Relaxed structures from a DFT study of Sn substituting for Ru at the Σ3 (112)[1-10] symmetric tilt grain boundary in CsCl-type RuAl

They can include metastable forms and reference structures, such as a clean host or a free molecule. Learned potentials proposed many of the starting structures, and made any amorphous part.

A slab (Al88Ru87Sn, net moment 5.9 μB), relaxed in r2SCAN with the first 24 atoms held:
176
Lattice="8.4373 5.1668 0 -8.4373 5.1668 0 0 0 38.54" pbc="T T F"
Al -1.054 2.571 17.3
Al 3.165 2.571 17.3
Al -1.054 7.738 17.3
Al 3.165 7.738 17.3
Ru -5.272 5.135 17.399
Ru -1.054 5.135 17.399
Ru 3.165 5.136 17.399
Ru 7.383 5.135 17.399
Al 1.055 0.956 18.665
Ru -3.163 3.521 18.657
Ru 1.055 3.522 18.657
Ru 5.274 3.521 18.657
Al -3.163 6.123 18.665
Al 1.055 6.123 18.665
Al 5.274 6.123 18.665
Ru 1.055 8.688 18.657
Ru -5.272 5.139 19.915
Ru -1.054 5.139 19.915
Ru 3.165 5.139 19.915
Ru 7.383 5.139 19.915
Al -1.054 2.576 20.02
Al 3.165 2.576 20.02
Al -1.054 7.743 20.02
Al 3.165 7.743 20.02
Sn 5.274 5.049 6.027
Al 1.052 2.466 6.5
Al -3.164 2.617 6.498
Ru -7.367 5.079 6.534
Ru -3.163 5.106 6.511
Ru 1.045 5.077 6.533
Al -3.162 7.558 6.543
Al 1.057 7.633 6.502
Ru -5.301 3.54 7.531
Ru -1.028 3.54 7.53
Ru 3.171 3.555 7.481
Ru -1.062 8.724 7.484
Al -0.993 0.962 7.693
Al -5.26 6.103 7.654
Al -1.064 6.103 7.652
Al 3.106 6.129 7.695
Ru 5.274 6.858 8.807
Ru 1.082 1.732 8.883
Al -3.162 4.296 8.881
Al 1.062 4.304 8.906
Al 5.273 4.273 8.902
Ru -3.163 6.9 8.885
Ru 1.028 6.898 8.884
Al 1.05 9.471 8.907
Al -1.053 2.613 10.017
Al 3.171 2.626 10.024
Al -1.06 7.792 10.026
Al 3.166 7.78 10.017
Ru -5.27 5.182 10.074
Ru -1.056 5.182 10.072
Ru 3.178 5.188 10.052
Ru 7.369 5.188 10.052
Al 1.047 0.845 11.298
Ru -3.163 3.428 11.278
Ru 1.052 3.428 11.291
Ru 5.273 3.436 11.293
Al -3.162 6.016 11.303
Al 1.063 6.012 11.299
Al 5.274 6.017 11.292
Ru 1.058 8.595 11.29
Ru -1.058 1.732 12.48
Al -5.271 4.312 12.496
Al -1.057 4.314 12.496
Al 3.162 4.319 12.487
Ru -5.278 6.897 12.476
Ru -1.048 6.899 12.479
Ru 3.169 6.899 12.479
Al -1.053 9.487 12.487
Al -3.164 2.568 13.734
Al 1.051 2.566 13.736
Ru -7.383 5.156 13.73
Ru -3.165 5.158 13.725
Ru 1.055 5.156 13.731
Ru 5.273 5.157 13.729
Al -3.164 7.732 13.734
Al 1.06 7.732 13.736
Al -1.057 0.875 14.908
Ru -5.275 3.449 14.924
Ru 3.164 3.45 14.918
Ru -1.053 3.45 14.924
Al -5.275 6.041 14.908
Al -1.057 6.041 14.908
Al 3.163 6.042 14.908
Ru -1.054 8.617 14.918
Al -3.165 4.266 16.139
Al 1.056 4.266 16.142
Al 5.273 4.265 16.141
Al 1.053 9.433 16.142
Ru 1.053 1.68 16.206
Ru -3.165 6.845 16.203
Ru 1.054 6.847 16.206
Ru 5.272 6.845 16.206
Ru 1.054 1.69 21.119
Ru -3.165 6.856 21.119
Ru 1.054 6.856 21.119
Ru 5.272 6.857 21.119
Al -3.164 4.277 21.177
Al 1.055 4.277 21.177
Al 5.273 4.277 21.177
Al 1.054 9.444 21.177
Al -1.056 0.877 22.4
Ru -5.273 3.458 22.395
Ru -1.055 3.458 22.395
Ru 3.164 3.458 22.395
Al -5.275 6.044 22.4
Al -1.056 6.044 22.4
Al 3.163 6.044 22.4
Ru -1.055 8.624 22.395
Al -3.164 2.584 23.592
Al 1.055 2.584 23.592
Ru -7.383 5.172 23.595
Ru -3.164 5.172 23.595
Ru 1.054 5.172 23.595
Ru 5.273 5.173 23.595
Al -3.164 7.751 23.592
Al 1.055 7.751 23.592
Ru -1.054 1.735 24.823
Al -5.273 4.319 24.824
Al -1.054 4.318 24.824
Al 3.164 4.319 24.824
Ru -5.272 6.902 24.824
Ru -1.054 6.902 24.824
Ru 3.165 6.902 24.823
Al -1.054 9.485 24.824
Al 1.056 0.861 26.032
Ru -3.163 3.444 26.049
Ru 1.056 3.444 26.049
Ru 5.274 3.444 26.049
Al -3.163 6.028 26.032
Al 1.056 6.028 26.032
Al 5.274 6.028 26.032
Ru 1.056 8.611 26.049
Al -1.053 2.589 27.25
Al 3.165 2.59 27.25
Ru -5.272 5.167 27.255
Ru -1.053 5.167 27.254
Ru 3.165 5.167 27.255
Ru 7.384 5.167 27.254
Al -1.053 7.756 27.251
Al 3.165 7.756 27.25
Ru 1.056 1.743 28.466
Al -3.162 4.339 28.51
Al 1.056 4.339 28.51
Al 5.275 4.339 28.51
Ru -3.163 6.91 28.466
Ru 1.056 6.91 28.466
Ru 5.274 6.91 28.466
Al 1.056 9.505 28.51
Al -1.054 0.859 29.638
Al -5.273 6.027 29.639
Al -1.054 6.026 29.637
Al 3.165 6.027 29.639
Ru -5.272 3.455 29.677
Ru -1.053 3.453 29.677
Ru 3.165 3.454 29.677
Ru -1.053 8.62 29.677
Al -3.163 2.676 30.885
Al 1.057 2.676 30.885
Al -3.163 7.843 30.885
Al 1.057 7.842 30.885
Ru -7.383 5.277 31.016
Ru -3.164 5.277 31.016
Ru 1.054 5.277 31.016
Ru 5.273 5.277 31.017
Ru -1.053 1.644 32.009
Al -5.274 4.206 32.041
Al -1.056 4.205 32.042
Al 3.163 4.206 32.041
Ru -5.272 6.811 32.01
Ru -1.053 6.81 32.008
Ru 3.166 6.811 32.01
Al -1.056 9.372 32.042
